Relaxed crystal structures

Y2NiSb4 (P-4m2), relaxed in r2SCAN+rVV10:
{"group": "P-4m2", "cell": {"a": 4.293, "c": 9.351}, "sites": [["Y", "2g", 0, 0.5, 0.2347], ["Ni", "1a", 0, 0, 0], ["Sb", "1c", 0.5, 0.5, 0.5], ["Sb", "1d", 0, 0, 0.5], ["Sb", "2g", 0, 0.5, 0.8716]]}

YNi5 (P6/mmm), relaxed in r2SCAN+rVV10:
{"group": "P6/mmm", "cell": {"a": 4.825, "c": 3.901}, "sites": [["Y", "1a", 0, 0, 0], ["Ni", "2c", "1/3", "2/3", 0], ["Ni", "3g", 0.5, 0, 0.5]]}

YNi2Al3 (P6/mmm), relaxed in r2SCAN+rVV10:
{"group": "P6/mmm", "cell": {"a": 5.215, "c": 3.966}, "sites": [["Y", "1a", 0, 0, 0], ["Ni", "2c", "1/3", "2/3", 0], ["Al", "3g", 0.5, 0, 0.5]]}

YNi3B2 (P6/mmm), relaxed in r2SCAN+rVV10:
{"group": "P6/mmm", "cell": {"a": 4.936, "c": 3.112}, "sites": [["Y", "1a", 0, 0, 0], ["B", "2c", "1/3", "2/3", 0], ["Ni", "3g", 0.5, 0, 0.5]]}

YNi3Be2 (P6/mmm), relaxed in r2SCAN+rVV10:
{"group": "P6/mmm", "cell": {"a": 4.964, "c": 3.391}, "sites": [["Y", "1a", 0, 0, 0], ["Be", "2c", "1/3", "2/3", 0], ["Ni", "3g", 0.5, 0, 0.5]]}

YNiCu4 (P-6m2), relaxed in r2SCAN+rVV10:
{"group": "P-6m2", "cell": {"a": 4.922, "c": 4.01}, "sites": [["Y", "1a", 0, 0, 0], ["Ni", "1c", "1/3", "2/3", 0], ["Cu", "1e", "2/3", "1/3", 0], ["Cu", "3k", 0.4991, 0.5009, 0.5]]}

YNi3Zn2 (P6/mmm), relaxed in r2SCAN+rVV10:
{"group": "P6/mmm", "cell": {"a": 5.08, "c": 3.814}, "sites": [["Y", "1a", 0, 0, 0], ["Zn", "2c", "1/3", "2/3", 0], ["Ni", "3g", 0.5, 0, 0.5]]}

YNi2Be2 (I4/mmm), relaxed in r2SCAN+rVV10:
{"group": "I4/mmm", "cell": {"a": 3.773, "c": 9.258}, "sites": [["Y", "2a", 0, 0, 0], ["Be", "4d", 0, 0.5, 0.25], ["Ni", "4e", 0, 0, 0.3689]]}

YNi2Be2 (I4/mmm), relaxed in r2SCAN+rVV10:
{"group": "I4/mmm", "cell": {"a": 3.714, "c": 9.461}, "sites": [["Y", "2a", 0, 0, 0], ["Ni", "4d", 0, 0.5, 0.25], ["Be", "4e", 0, 0, 0.3662]]}

YNiAl2 (Cmcm), relaxed in r2SCAN+rVV10:
{"group": "Cmcm", "cell": {"a": 4.024, "b": 10.253, "c": 6.82}, "sites": [["Y", "4c", 0, 0.4403, 0.25], ["Ni", "4c", 0, 0.7156, 0.25], ["Al", "8f", 0, 0.161, 0.0553]]}

YNi2Be3 (P6/mmm), relaxed in r2SCAN+rVV10:
{"group": "P6/mmm", "cell": {"a": 4.827, "c": 3.603}, "sites": [["Y", "1a", 0, 0, 0], ["Ni", "2c", "1/3", "2/3", 0], ["Be", "3g", 0.5, 0, 0.5]]}

YNi4Be (P-6m2), relaxed in r2SCAN+rVV10:
{"group": "P-6m2", "cell": {"a": 4.858, "c": 3.721}, "sites": [["Y", "1a", 0, 0, 0], ["Be", "1c", "1/3", "2/3", 0], ["Ni", "1e", "2/3", "1/3", 0], ["Ni", "3k", 0.4968, 0.5032, 0.5]]}

YNi2Zn3 (P6/mmm), relaxed in r2SCAN+rVV10:
{"group": "P6/mmm", "cell": {"a": 5.065, "c": 4.012}, "sites": [["Y", "1a", 0, 0, 0], ["Ni", "2c", "1/3", "2/3", 0], ["Zn", "3g", 0.5, 0, 0.5]]}

YNi3Be2 (P6/mmm), relaxed in r2SCAN+rVV10:
{"group": "P6/mmm", "cell": {"a": 8.396, "c": 3.606}, "sites": [["Y", "1a", 0, 0, 0], ["Y", "2d", "1/3", "2/3", 0.5], ["Be", "6l", 0.1823, 0.3646, 0], ["Ni", "3f", 0.5, 0, 0], ["Ni", "6k", 0.2973, 0, 0.5]]}

YNi3Be2 (Cmmm), relaxed in r2SCAN+rVV10:
{"group": "Cmmm", "cell": {"a": 4.671, "b": 8.538, "c": 3.705}, "sites": [["Y", "2a", 0, 0, 0], ["Ni", "4i", 0, 0.3145, 0], ["Ni", "2c", 0.5, 0, 0.5], ["Be", "4f", 0.25, 0.25, 0.5]]}
